Relaxed structures from a DFT study of B substituting for Si at the (114)[1-10] symmetric tilt grain boundary in C11b MoSi2

They can include metastable forms and reference structures, such as a clean host or a free molecule. Learned potentials proposed many of the starting structures, and made any amorphous part.

A periodic cell (BMo48Si95), relaxed in r2SCAN with the first 24 atoms held:
144
Lattice="6.792 -5.9819 0 6.792 5.9819 0 0 0 24.0344" pbc="T T T"
Si 7.597 -3.349 0.242
Si 5.333 2.633 0.242
Si 9.861 2.633 0.242
Mo 2.32 -0.952 0.492
Mo 6.848 -0.952 0.492
Mo 11.376 -0.952 0.492
Si 2.655 1.518 0.981
Si 7.183 1.518 0.981
Si 11.711 1.518 0.981
Si 4.716 -1.73 1.651
Si 9.244 -1.73 1.651
Si 6.98 4.252 1.651
Si 2.054 0.121 22.04
Si 6.582 0.121 22.04
Si 11.11 0.121 22.04
Si 6.552 -2.538 22.349
Si 4.288 3.444 22.349
Si 8.816 3.444 22.349
Mo 6.556 -5.119 22.925
Mo 4.292 0.863 22.925
Mo 8.82 0.863 22.925
Si 4.53 -1.563 23.307
Si 9.058 -1.563 23.307
Si 6.794 4.419 23.307
Mo 7.033 -5.203 2.065
Mo 4.769 0.779 2.065
Mo 9.298 0.779 2.065
Si 6.962 -2.637 2.561
Si 4.698 3.346 2.565
Si 9.226 3.346 2.564
Si 11.531 -0.05 3.015
Si 2.476 -0.048 3.017
Si 7.004 -0.049 3.014
Mo 4.726 -3.476 3.517
Mo 9.253 -3.475 3.52
Mo 6.99 2.507 3.518
Si 4.728 -0.902 4.058
Si 9.257 -0.904 4.059
Si 6.993 5.078 4.06
Si 6.987 -4.335 4.497
Si 4.722 1.649 4.5
Si 9.251 1.649 4.499
Mo 2.466 -1.77 5
Mo 6.995 -1.772 4.992
Mo 11.523 -1.771 5.002
Si 2.459 0.792 5.529
Si 6.99 0.786 5.514
Si 11.517 0.783 5.514
Si 4.726 -2.624 5.982
Si 9.253 -2.623 5.99
Si 6.989 3.358 5.986
Mo 0.195 -0.059 6.483
Mo 4.725 -0.054 6.478
Mo 9.255 -0.056 6.485
Si 6.986 -3.47 7.004
Si 4.719 2.516 7.025
Si 9.253 2.516 7.017
Si 2.457 -0.895 7.489
Si 6.99 -0.898 7.471
Si 11.51 -0.902 7.494
Mo 2.456 1.646 7.989
Mo 6.984 1.645 7.976
Mo 11.504 1.634 7.972
Si 9.243 -1.769 8.505
Si 4.715 -1.746 8.479
Si 6.977 4.237 8.497
Si 6.987 -5.194 8.927
Si 4.716 0.786 8.924
Si 9.254 0.774 8.929
Mo 6.966 -2.631 9.37
Mo 4.697 3.347 9.441
Mo 9.245 3.349 9.423
Si 2.463 -0.106 10.04
Si 6.985 -0.118 10.015
Si 11.488 -0.128 10.053
Si 4.775 -3.462 10.337
Si 7.029 2.542 10.342
Si 9.186 -3.371 10.493
Mo 4.78 -0.88 10.916
Mo 7.014 5.137 10.932
Mo 9.22 -0.895 10.978
Si 6.861 -4.332 11.297
Si 4.486 1.553 11.286
Si 9.051 1.555 11.302
Si 3.742 -2.654 12.275
Si 5.969 3.338 12.251
B 8.458 -2.604 12.381
Mo 6.737 0.944 12.51
Mo 11.294 0.932 12.5
Mo 2.195 1 12.524
Si 6.648 -1.601 12.856
Si 1.89 -1.498 12.969
Si 10.934 -1.531 13.008
Si 6.656 -4.228 13.641
Si 4.367 1.7 13.67
Si 8.877 1.719 13.672
Mo 4.339 -0.803 14.047
Mo 8.834 -0.788 14.065
Mo 6.567 5.201 14.066
Si 8.886 -3.317 14.495
Si 4.392 -3.352 14.565
Si 6.637 2.635 14.568
Si 6.594 0.03 15.001
Si 11.128 0.048 15.021
Si 2.094 0.051 15.005
Mo 6.615 -2.512 15.518
Mo 4.339 3.472 15.526
Mo 8.873 3.473 15.52
Si 6.611 -5.079 16.052
Si 4.34 0.896 16.055
Si 8.864 0.896 16.063
Si 4.347 -1.651 16.485
Si 8.872 -1.663 16.497
Si 6.606 4.33 16.496
Mo 2.072 1.767 16.999
Mo 6.595 1.768 17.003
Mo 11.125 1.769 17.001
Si 2.071 -0.787 17.51
Si 6.601 -0.788 17.511
Si 11.127 -0.789 17.514
Si 6.6 -3.36 17.978
Si 4.331 2.621 17.982
Si 8.861 2.624 17.981
Mo 4.332 0.053 18.48
Mo 8.858 0.056 18.483
Mo 13.385 0.055 18.481
Si 4.33 -2.515 19.012
Si 8.857 -2.516 19.012
Si 6.592 3.466 19.013
Si 2.065 0.9 19.476
Si 6.592 0.898 19.482
Si 11.12 0.898 19.483
Mo 2.066 -1.643 19.977
Mo 6.594 -1.643 19.978
Mo 11.121 -1.643 19.979
Si 6.592 -4.235 20.484
Si 4.327 1.746 20.484
Si 8.855 1.747 20.484
Si 4.321 -0.784 20.923
Si 8.848 -0.785 20.924
Si 6.585 5.198 20.923
Mo 4.334 -3.349 21.424
Mo 8.862 -3.35 21.424
Mo 6.598 2.632 21.425

A periodic cell (BMo48Si95), relaxed in r2SCAN with the first 24 atoms held:
144
Lattice="6.792 -5.9819 0 6.792 5.9819 0 0 0 24.0344" pbc="T T T"
Si 7.597 -3.349 0.242
Si 5.333 2.633 0.242
Si 9.861 2.633 0.242
Mo 2.32 -0.952 0.492
Mo 6.848 -0.952 0.492
Mo 11.376 -0.952 0.492
Si 2.655 1.518 0.981
Si 7.183 1.518 0.981
Si 11.711 1.518 0.981
Si 4.716 -1.73 1.651
Si 9.244 -1.73 1.651
Si 6.98 4.252 1.651
Si 2.054 0.121 22.04
Si 6.582 0.121 22.04
Si 11.11 0.121 22.04
Si 6.552 -2.538 22.349
Si 4.288 3.444 22.349
Si 8.816 3.444 22.349
Mo 6.556 -5.119 22.925
Mo 4.292 0.863 22.925
Mo 8.82 0.863 22.925
Si 4.53 -1.563 23.307
Si 9.058 -1.563 23.307
Si 6.794 4.419 23.307
Mo 7.031 -5.203 2.064
Mo 4.766 0.78 2.065
Mo 9.295 0.78 2.065
Si 6.959 -2.635 2.556
Si 4.695 3.348 2.561
Si 9.223 3.348 2.559
Si 2.472 -0.046 3.013
Si 7 -0.048 3.008
Si 11.528 -0.049 3.01
Mo 4.721 -3.474 3.514
Mo 9.249 -3.473 3.519
Mo 6.985 2.508 3.517
Si 4.722 -0.899 4.052
Si 9.253 -0.9 4.054
Si 6.987 5.082 4.056
Si 6.982 -4.334 4.487
Si 4.716 1.654 4.495
Si 9.246 1.654 4.492
Mo 2.461 -1.766 4.995
Mo 6.988 -1.768 4.99
Mo 11.515 -1.768 4.999
Si 2.452 0.795 5.523
Si 6.982 0.793 5.506
Si 11.508 0.785 5.508
Si 4.716 -2.618 5.971
Si 9.247 -2.616 5.984
Si 6.981 3.366 5.976
Mo 0.187 -0.054 6.479
Mo 9.243 -0.052 6.479
Mo 4.718 -0.049 6.477
Si 6.978 -3.485 6.972
Si 4.706 2.526 7.02
Si 9.244 2.522 7.007
Si 6.98 -0.899 7.446
Si 2.444 -0.89 7.478
Si 11.501 -0.896 7.487
Mo 11.506 1.647 7.961
Mo 2.435 1.656 7.988
Mo 6.972 1.662 7.96
Si 9.243 -1.762 8.5
Si 4.699 -1.749 8.462
Si 6.962 4.242 8.489
Si 6.972 -5.186 8.935
Si 4.686 0.799 8.918
Si 9.258 0.779 8.92
Mo 6.949 -2.615 9.413
Mo 4.688 3.355 9.432
Mo 9.241 3.353 9.403
Si 6.969 -0.024 9.898
Si 2.432 -0.1 10.026
Si 11.489 -0.118 10.046
Si 4.739 -3.499 10.334
Si 7.02 2.572 10.352
Si 9.182 -3.39 10.513
Mo 4.808 -0.873 10.901
Mo 9.149 -0.863 10.922
Mo 6.988 5.131 10.93
Si 6.896 -4.307 11.319
B 7.001 -1.507 11.343
Si 4.482 1.557 11.303
Si 9.072 1.583 11.293
Si 3.78 -2.638 12.302
Si 5.971 3.327 12.308
Mo 2.218 0.883 12.519
Mo 6.774 0.891 12.478
Mo 11.267 0.929 12.503
Si 10.815 -1.571 12.897
Si 1.903 -1.516 12.967
Si 6.582 -1.642 13.206
Si 6.695 -4.267 13.621
Si 4.338 1.69 13.677
Si 8.899 1.718 13.675
Mo 4.356 -0.806 14.086
Mo 8.861 -0.741 14.12
Mo 6.582 5.187 14.063
Si 8.911 -3.316 14.465
Si 4.395 -3.381 14.585
Si 6.647 2.624 14.576
Si 2.077 0.034 15.016
Si 11.149 0.019 15.014
Si 6.602 0.06 15.039
Mo 6.623 -2.523 15.524
Mo 4.358 3.457 15.535
Mo 8.88 3.465 15.53
Si 6.616 -5.086 16.049
Si 4.339 0.892 16.067
Si 8.889 0.894 16.075
Si 4.356 -1.659 16.506
Si 8.885 -1.659 16.496
Si 6.612 4.324 16.5
Mo 2.077 1.764 16.995
Mo 6.606 1.763 17.009
Mo 11.142 1.765 17.01
Si 2.078 -0.791 17.517
Si 6.612 -0.794 17.525
Si 11.135 -0.793 17.515
Si 6.612 -3.376 18.001
Si 4.337 2.622 17.98
Si 8.87 2.619 17.988
Mo 4.337 0.049 18.488
Mo 8.866 0.052 18.494
Mo 13.393 0.051 18.485
Si 4.334 -2.519 19.02
Si 8.865 -2.518 19.015
Si 6.597 3.463 19.019
Si 2.071 0.897 19.478
Si 6.598 0.896 19.487
Si 11.126 0.893 19.488
Mo 2.07 -1.646 19.981
Mo 6.598 -1.646 19.982
Mo 11.126 -1.647 19.982
Si 6.596 -4.239 20.489
Si 4.331 1.745 20.486
Si 8.859 1.745 20.488
Si 4.323 -0.785 20.927
Si 8.852 -0.786 20.927
Si 6.588 5.197 20.924
Mo 4.337 -3.351 21.429
Mo 8.865 -3.352 21.425
Mo 6.601 2.631 21.428

A periodic cell (BMo48Si95), relaxed in r2SCAN with the first 24 atoms held:
144
Lattice="6.792 -5.9819 0 6.792 5.9819 0 0 0 24.0344" pbc="T T T"
Si 7.597 -3.349 0.242
Si 5.333 2.633 0.242
Si 9.861 2.633 0.242
Mo 2.32 -0.952 0.492
Mo 6.848 -0.952 0.492
Mo 11.376 -0.952 0.492
Si 2.655 1.518 0.981
Si 7.183 1.518 0.981
Si 11.711 1.518 0.981
Si 4.716 -1.73 1.651
Si 9.244 -1.73 1.651
Si 6.98 4.252 1.651
Si 2.054 0.121 22.04
Si 6.582 0.121 22.04
Si 11.11 0.121 22.04
Si 6.552 -2.538 22.349
Si 4.288 3.444 22.349
Si 8.816 3.444 22.349
Mo 6.556 -5.119 22.925
Mo 4.292 0.863 22.925
Mo 8.82 0.863 22.925
Si 4.53 -1.563 23.307
Si 9.058 -1.563 23.307
Si 6.794 4.419 23.307
Mo 7.031 -5.202 2.063
Mo 4.766 0.781 2.064
Mo 9.295 0.78 2.063
Si 6.959 -2.634 2.558
Si 4.695 3.348 2.56
Si 9.223 3.349 2.559
Si 2.472 -0.045 3.013
Si 7 -0.047 3.009
Si 11.528 -0.048 3.01
Mo 4.722 -3.473 3.513
Mo 9.249 -3.472 3.518
Mo 6.986 2.509 3.514
Si 4.722 -0.898 4.052
Si 9.253 -0.9 4.053
Si 6.987 5.083 4.055
Si 6.982 -4.331 4.488
Si 4.716 1.655 4.494
Si 9.246 1.654 4.491
Mo 2.461 -1.766 4.992
Mo 6.989 -1.766 4.994
Mo 11.516 -1.767 4.996
Si 2.453 0.797 5.522
Si 6.982 0.794 5.506
Si 11.508 0.788 5.508
Si 4.716 -2.616 5.973
Si 9.248 -2.615 5.985
Si 6.981 3.365 5.975
Mo 0.188 -0.051 6.477
Mo 9.243 -0.053 6.475
Mo 4.718 -0.049 6.472
Si 6.978 -3.482 6.98
Si 4.709 2.528 7.019
Si 9.242 2.522 7.002
Si 2.445 -0.888 7.472
Si 6.98 -0.893 7.456
Si 11.501 -0.895 7.484
Mo 2.432 1.661 7.986
Mo 6.973 1.657 7.959
Mo 11.511 1.651 7.961
Si 9.246 -1.757 8.501
Si 4.698 -1.741 8.464
Si 6.963 4.242 8.483
Si 6.977 -5.186 8.932
Si 4.687 0.807 8.914
Si 9.251 0.786 8.912
Mo 6.948 -2.615 9.442
Mo 4.696 3.359 9.427
Mo 9.232 3.352 9.39
Si 6.955 -0.038 9.945
Si 2.43 -0.102 10.014
Si 11.513 -0.113 10.036
Si 4.721 -3.478 10.335
Si 7.021 2.557 10.344
Si 9.201 -3.382 10.514
Mo 4.742 -0.846 10.867
Mo 9.21 -0.846 10.903
Mo 6.994 5.122 10.926
Si 6.883 -4.359 11.325
Si 4.491 1.566 11.306
Si 9.084 1.599 11.291
Si 7.069 -1.738 11.779
Si 3.816 -2.626 12.319
Si 5.989 3.311 12.303
Mo 2.227 0.873 12.523
Mo 6.789 0.868 12.493
Mo 11.284 0.94 12.506
Si 10.85 -1.555 12.92
Si 1.914 -1.523 12.967
Si 6.696 -4.206 13.626
B 6.577 -1.417 13.608
Si 4.344 1.688 13.675
Si 8.913 1.71 13.671
Mo 4.382 -0.813 14.081
Mo 8.814 -0.775 14.086
Mo 6.579 5.186 14.057
Si 8.897 -3.346 14.495
Si 4.418 -3.379 14.578
Si 6.651 2.623 14.576
Si 2.087 0.031 15.013
Si 11.141 0.024 15.007
Si 6.593 0.062 15.066
Mo 4.351 3.458 15.526
Mo 8.884 3.457 15.527
Mo 6.622 -2.52 15.554
Si 6.615 -5.087 16.047
Si 4.335 0.885 16.065
Si 8.887 0.881 16.065
Si 4.351 -1.666 16.513
Si 8.886 -1.664 16.497
Si 6.612 4.322 16.495
Mo 2.076 1.758 16.999
Mo 6.604 1.765 17.01
Mo 11.137 1.761 17.008
Si 2.076 -0.795 17.515
Si 6.611 -0.8 17.53
Si 11.135 -0.795 17.511
Si 6.609 -3.376 18.008
Si 4.336 2.62 17.98
Si 8.87 2.616 17.986
Mo 4.335 0.049 18.487
Mo 13.392 0.047 18.483
Mo 8.865 0.05 18.49
Si 4.333 -2.521 19.021
Si 8.863 -2.52 19.017
Si 6.597 3.462 19.018
Si 2.069 0.894 19.482
Si 6.596 0.894 19.488
Si 11.126 0.891 19.487
Mo 2.069 -1.647 19.981
Mo 6.597 -1.648 19.986
Mo 11.125 -1.648 19.98
Si 6.595 -4.241 20.491
Si 4.33 1.744 20.487
Si 8.858 1.744 20.488
Si 4.322 -0.786 20.927
Si 8.852 -0.786 20.926
Si 6.587 5.195 20.924
Mo 4.337 -3.353 21.428
Mo 8.865 -3.353 21.426
Mo 6.6 2.63 21.427

A slab (BMo48Si95, net moment 2 μB), relaxed in r2SCAN with the first 24 atoms held:
144
Lattice="6.792 -5.9819 0 6.792 5.9819 0 0 0 35.92" pbc="T T F"
Si 2.052 0.13 16.226
Si 6.58 0.13 16.226
Si 11.108 0.13 16.226
Si 6.548 -2.53 16.537
Si 4.284 3.452 16.537
Si 8.812 3.452 16.537
Mo 6.553 -5.111 17.121
Mo 4.289 0.871 17.121
Mo 8.817 0.871 17.121
Si 4.532 -1.551 17.494
Si 9.06 -1.551 17.494
Si 6.796 4.431 17.494
Si 7.612 -3.339 18.455
Si 5.348 2.643 18.455
Si 9.876 2.643 18.455
Mo 2.321 -0.945 18.718
Mo 6.849 -0.945 18.718
Mo 11.377 -0.945 18.718
Si 2.659 1.523 19.21
Si 7.187 1.523 19.21
Si 11.715 1.523 19.21
Si 4.719 -1.729 19.872
Si 9.247 -1.729 19.872
Si 6.983 4.253 19.872
Si 4.056 -2.675 6.456
Si 6.4 3.379 6.501
Mo 10.982 0.914 6.889
Mo 6.604 0.982 6.862
Mo 2.025 1.014 6.952
Si 6.472 -1.449 7.128
Si 2.01 -1.481 7.214
Si 11.038 -1.608 7.282
B 7.736 -2.884 7.48
Si 4.333 1.776 7.616
Si 6.413 -4.361 7.655
Si 8.806 1.778 7.674
Mo 4.325 -0.799 8.251
Mo 8.805 -0.816 8.278
Mo 6.55 5.176 8.278
Si 4.304 -3.376 8.782
Si 9.055 -3.397 8.837
Si 6.583 2.597 8.8
Si 2.045 0.064 9.233
Si 6.57 0.066 9.214
Si 11.084 0.05 9.245
Mo 6.581 -2.513 9.688
Mo 4.342 3.49 9.746
Mo 8.839 3.493 9.702
Si 6.581 -5.048 10.213
Si 4.326 0.924 10.207
Si 8.835 0.919 10.207
Si 4.329 -1.639 10.669
Si 8.847 -1.646 10.701
Si 6.6 4.352 10.697
Mo 2.059 1.776 11.229
Mo 6.585 1.77 11.221
Mo 11.101 1.778 11.219
Si 2.062 -0.782 11.706
Si 6.578 -0.79 11.7
Si 11.113 -0.779 11.715
Si 6.583 -3.353 12.166
Si 4.324 2.622 12.193
Si 8.846 2.626 12.177
Mo 4.318 0.063 12.675
Mo 8.842 0.062 12.676
Mo 13.375 0.067 12.681
Si 4.317 -2.506 13.206
Si 8.844 -2.508 13.213
Si 6.582 3.476 13.213
Si 2.054 0.904 13.684
Si 6.581 0.904 13.678
Si 11.108 0.907 13.678
Mo 2.056 -1.633 14.177
Mo 6.584 -1.634 14.175
Mo 11.113 -1.633 14.181
Si 6.582 -4.224 14.676
Si 4.32 1.754 14.68
Si 8.846 1.756 14.677
Si 4.314 -0.773 15.112
Si 8.84 -0.773 15.114
Si 6.578 5.21 15.115
Mo 4.327 -3.341 15.624
Mo 8.856 -3.341 15.627
Mo 6.591 2.64 15.626
Mo 7.045 -5.198 20.284
Mo 4.782 0.784 20.284
Mo 9.31 0.784 20.284
Si 6.971 -2.632 20.782
Si 4.707 3.35 20.782
Si 9.235 3.35 20.782
Si 2.488 -0.047 21.236
Si 7.016 -0.046 21.236
Si 11.544 -0.047 21.236
Mo 4.738 -3.473 21.734
Mo 9.266 -3.473 21.734
Mo 7.002 2.509 21.734
Si 4.746 -0.902 22.273
Si 9.273 -0.902 22.273
Si 7.01 5.08 22.273
Si 7.003 -4.332 22.712
Si 4.739 1.65 22.712
Si 9.267 1.65 22.712
Mo 2.486 -1.769 23.214
Mo 7.014 -1.769 23.214
Mo 11.542 -1.769 23.214
Si 2.48 0.79 23.738
Si 7.008 0.79 23.738
Si 11.536 0.79 23.738
Si 4.748 -2.625 24.2
Si 9.276 -2.625 24.2
Si 7.012 3.357 24.2
Mo 0.217 -0.057 24.69
Mo 4.745 -0.057 24.69
Mo 9.273 -0.057 24.69
Si 7.013 -3.47 25.228
Si 4.749 2.512 25.228
Si 9.277 2.512 25.228
Si 2.482 -0.901 25.708
Si 7.01 -0.901 25.708
Si 11.538 -0.901 25.708
Mo 2.482 1.649 26.192
Mo 7.01 1.649 26.192
Mo 11.538 1.649 26.192
Si 4.745 -1.771 26.679
Si 9.273 -1.771 26.679
Si 7.009 4.211 26.679
Si 7.031 -5.211 27.121
Si 4.767 0.771 27.121
Si 9.295 0.771 27.121
Mo 7.006 -2.631 27.639
Mo 4.742 3.351 27.639
Mo 9.27 3.351 27.639
Si 2.47 -0.079 28.255
Si 6.998 -0.079 28.255
Si 11.526 -0.079 28.255
Si 4.682 -3.392 28.65
Si 9.21 -3.392 28.65
Si 6.946 2.59 28.65
Mo 4.742 -0.885 29.03
Mo 9.27 -0.885 29.03
Mo 7.006 5.097 29.03
Si 6.707 -4.49 29.422
Si 4.444 1.492 29.422
Si 8.972 1.492 29.422

A slab (BMo48Si95, net moment 1.7 μB), relaxed in r2SCAN with the first 24 atoms held:
144
Lattice="6.792 -5.9819 0 6.792 5.9819 0 0 0 35.92" pbc="T T F"
Si 2.052 0.13 16.226
Si 6.58 0.13 16.226
Si 11.108 0.13 16.226
Si 6.548 -2.53 16.537
Si 4.284 3.452 16.537
Si 8.812 3.452 16.537
Mo 6.553 -5.111 17.121
Mo 4.289 0.871 17.121
Mo 8.817 0.871 17.121
Si 4.532 -1.551 17.494
Si 9.06 -1.551 17.494
Si 6.796 4.431 17.494
Si 7.612 -3.339 18.455
Si 5.348 2.643 18.455
Si 9.876 2.643 18.455
Mo 2.321 -0.945 18.718
Mo 6.849 -0.945 18.718
Mo 11.377 -0.945 18.718
Si 2.659 1.523 19.21
Si 7.187 1.523 19.21
Si 11.715 1.523 19.21
Si 4.719 -1.729 19.872
Si 9.247 -1.729 19.872
Si 6.983 4.253 19.872
Si 4.021 -2.664 6.495
Si 8.549 -2.664 6.495
Si 6.285 3.318 6.495
Mo 2.046 0.942 6.883
Mo 6.574 0.942 6.883
Mo 11.102 0.941 6.883
Si 1.989 -1.564 7.262
Si 6.517 -1.564 7.262
Si 11.045 -1.564 7.262
Si 6.567 -4.23 7.66
Si 4.303 1.752 7.66
Si 8.831 1.752 7.66
Mo 4.311 -0.801 8.267
Mo 8.839 -0.801 8.267
Mo 6.575 5.181 8.267
Si 4.335 -3.384 8.798
Si 8.863 -3.384 8.798
Si 6.599 2.598 8.798
Si 2.05 0.057 9.235
Si 6.578 0.057 9.235
Si 11.106 0.057 9.235
Mo 6.578 -2.504 9.715
Mo 4.314 3.478 9.715
Mo 8.842 3.478 9.715
Si 6.58 -5.054 10.209
Si 4.316 0.928 10.209
Si 8.844 0.928 10.209
Si 4.318 -1.641 10.687
Si 8.846 -1.641 10.687
Si 6.582 4.341 10.687
Mo 2.05 1.774 11.224
Mo 6.578 1.774 11.224
Mo 11.106 1.774 11.224
Si 2.052 -0.785 11.707
Si 6.58 -0.785 11.707
Si 11.108 -0.785 11.707
Si 6.58 -3.359 12.182
Si 4.316 2.623 12.182
Si 8.844 2.623 12.182
Mo 4.315 0.063 12.678
Mo 8.843 0.063 12.678
Mo 13.371 0.063 12.678
Si 4.314 -2.508 13.21
Si 8.842 -2.508 13.21
Si 6.578 3.474 13.21
Si 2.051 0.905 13.679
Si 6.579 0.905 13.679
Si 11.107 0.905 13.679
Mo 2.054 -1.634 14.179
Mo 6.582 -1.634 14.179
Mo 11.11 -1.634 14.179
Si 6.581 -4.227 14.678
Si 4.317 1.755 14.678
Si 8.845 1.755 14.678
Si 4.311 -0.773 15.113
Si 8.839 -0.773 15.113
Si 6.575 5.209 15.113
Mo 4.327 -3.341 15.626
Mo 8.855 -3.341 15.626
Mo 6.591 2.64 15.626
Mo 7.045 -5.198 20.283
Mo 4.782 0.785 20.287
Mo 9.309 0.784 20.284
Si 6.972 -2.632 20.781
Si 4.707 3.349 20.784
Si 9.234 3.352 20.781
Si 2.489 -0.043 21.239
Si 7.017 -0.045 21.238
Si 11.543 -0.048 21.233
Mo 4.738 -3.473 21.73
Mo 9.267 -3.473 21.738
Mo 7.003 2.51 21.737
Si 4.747 -0.899 22.275
Si 9.274 -0.903 22.274
Si 7.008 5.079 22.269
Si 7.005 -4.332 22.709
Si 4.741 1.652 22.719
Si 9.266 1.652 22.71
Mo 2.485 -1.765 23.211
Mo 7.018 -1.769 23.216
Mo 11.543 -1.769 23.219
Si 7.011 0.795 23.747
Si 11.533 0.789 23.723
Si 2.482 0.796 23.755
Si 4.746 -2.621 24.188
Si 9.283 -2.629 24.208
Si 7.005 3.359 24.204
Mo 0.213 -0.054 24.684
Mo 4.758 -0.055 24.695
Mo 9.273 -0.06 24.692
Si 7.016 -3.473 25.212
Si 9.257 2.524 25.218
Si 4.741 2.509 25.251
Si 2.483 -0.893 25.707
Si 7.025 -0.909 25.714
Si 11.533 -0.909 25.71
Mo 2.486 1.642 26.217
Mo 7.02 1.664 26.212
Mo 11.518 1.659 26.155
Si 4.774 -1.784 26.668
Si 9.284 -1.762 26.706
Si 7.025 4.22 26.686
Si 6.798 -5.224 27.075
Si 4.774 0.78 27.145
Si 9.322 0.768 27.113
Mo 7.054 -2.646 27.622
Mo 9.3 3.353 27.622
Mo 4.741 3.345 27.663
Si 7.041 -0.072 28.242
Si 2.641 -0.205 28.259
Si 11.52 -0.026 28.318
B 8.114 -4.704 28.431
Si 4.778 -3.462 28.618
Si 6.978 2.703 28.733
Si 9.377 -3.276 28.814
Mo 4.857 -0.921 29.021
Mo 7.033 5.183 28.967
Mo 9.27 -0.843 29.052
Si 8.99 1.546 29.389
Si 4.825 1.459 29.491

A slab (BMo48Si95, net moment 1.3 μB), relaxed in r2SCAN with the first 24 atoms held:
144
Lattice="6.792 -5.9819 0 6.792 5.9819 0 0 0 35.92" pbc="T T F"
Si 2.052 0.13 16.226
Si 6.58 0.13 16.226
Si 11.108 0.13 16.226
Si 6.548 -2.53 16.537
Si 4.284 3.452 16.537
Si 8.812 3.452 16.537
Mo 6.553 -5.111 17.121
Mo 4.289 0.871 17.121
Mo 8.817 0.871 17.121
Si 4.532 -1.551 17.494
Si 9.06 -1.551 17.494
Si 6.796 4.431 17.494
Si 7.612 -3.339 18.455
Si 5.348 2.643 18.455
Si 9.876 2.643 18.455
Mo 2.321 -0.945 18.718
Mo 6.849 -0.945 18.718
Mo 11.377 -0.945 18.718
Si 2.659 1.523 19.21
Si 7.187 1.523 19.21
Si 11.715 1.523 19.21
Si 4.719 -1.729 19.872
Si 9.247 -1.729 19.872
Si 6.983 4.253 19.872
Si 4.021 -2.664 6.495
Si 8.549 -2.664 6.495
Si 6.286 3.319 6.495
Mo 2.046 0.942 6.883
Mo 6.574 0.942 6.883
Mo 11.102 0.942 6.883
Si 1.989 -1.564 7.262
Si 6.517 -1.564 7.262
Si 11.045 -1.564 7.262
Si 6.567 -4.23 7.659
Si 4.303 1.752 7.66
Si 8.831 1.751 7.659
Mo 4.311 -0.801 8.267
Mo 8.839 -0.801 8.267
Mo 6.575 5.181 8.267
Si 4.335 -3.384 8.798
Si 8.863 -3.384 8.798
Si 6.599 2.598 8.798
Si 2.05 0.057 9.235
Si 6.578 0.057 9.235
Si 11.106 0.057 9.235
Mo 6.578 -2.504 9.715
Mo 4.315 3.478 9.715
Mo 8.842 3.478 9.715
Si 6.58 -5.054 10.209
Si 4.316 0.928 10.209
Si 8.844 0.928 10.209
Si 4.318 -1.641 10.687
Si 8.846 -1.641 10.687
Si 6.582 4.341 10.687
Mo 2.05 1.774 11.224
Mo 6.578 1.774 11.224
Mo 11.107 1.774 11.224
Si 2.053 -0.785 11.707
Si 6.58 -0.785 11.707
Si 11.108 -0.785 11.707
Si 6.58 -3.359 12.182
Si 4.316 2.623 12.182
Si 8.844 2.623 12.182
Mo 4.315 0.063 12.678
Mo 8.843 0.063 12.678
Mo 13.371 0.063 12.678
Si 4.314 -2.508 13.21
Si 8.842 -2.508 13.21
Si 6.578 3.474 13.21
Si 2.051 0.905 13.679
Si 6.579 0.905 13.679
Si 11.107 0.905 13.679
Mo 2.054 -1.634 14.178
Mo 6.582 -1.634 14.179
Mo 11.11 -1.634 14.179
Si 6.581 -4.227 14.678
Si 4.317 1.755 14.678
Si 8.845 1.755 14.678
Si 4.311 -0.773 15.113
Si 8.839 -0.773 15.113
Si 6.575 5.209 15.113
Mo 4.327 -3.341 15.626
Mo 8.855 -3.341 15.627
Mo 6.591 2.64 15.626
Mo 7.045 -5.198 20.286
Mo 4.78 0.784 20.284
Mo 9.309 0.783 20.283
Si 6.972 -2.633 20.784
Si 4.705 3.349 20.782
Si 9.235 3.35 20.779
Si 2.487 -0.045 21.237
Si 7.015 -0.048 21.235
Si 11.543 -0.047 21.236
Mo 4.74 -3.474 21.735
Mo 9.265 -3.473 21.739
Mo 7 2.507 21.732
Si 4.746 -0.903 22.273
Si 9.271 -0.902 22.273
Si 7.005 5.079 22.273
Si 7.002 -4.334 22.717
Si 4.738 1.648 22.713
Si 9.267 1.65 22.707
Mo 2.485 -1.768 23.207
Mo 7.013 -1.77 23.22
Mo 11.538 -1.77 23.217
Si 2.479 0.793 23.748
Si 7.007 0.79 23.732
Si 11.535 0.791 23.739
Si 4.752 -2.626 24.201
Si 9.27 -2.632 24.202
Si 7.004 3.355 24.195
Mo 0.219 -0.06 24.693
Mo 4.744 -0.057 24.69
Mo 9.274 -0.054 24.682
Si 7.02 -3.475 25.243
Si 4.729 2.51 25.23
Si 9.277 2.509 25.211
Si 2.48 -0.919 25.677
Si 7.01 -0.9 25.714
Si 11.53 -0.9 25.713
Mo 2.481 1.643 26.234
Mo 7.01 1.652 26.177
Mo 11.538 1.654 26.194
Si 4.747 -1.767 26.69
Si 9.277 -1.773 26.651
Si 7.004 4.203 26.688
Si 6.911 -5.217 27.135
Si 4.858 0.767 27.122
Si 9.227 0.753 27.119
Mo 9.279 3.316 27.61
Mo 4.684 3.356 27.627
Mo 7.07 -2.628 27.651
Si 2.481 -0.261 28.1
Si 11.556 -0.092 28.272
Si 7.01 -0.014 28.327
B 9.262 -3.105 28.417
Si 6.986 2.569 28.638
Si 4.837 -3.336 28.671
Mo 9.265 -0.922 28.997
Mo 4.728 -0.846 29.015
Mo 7.039 5.1 29.015
Si 7.852 -4.477 29.232
Si 3.86 1.526 29.198
Si 9.677 1.45 29.402
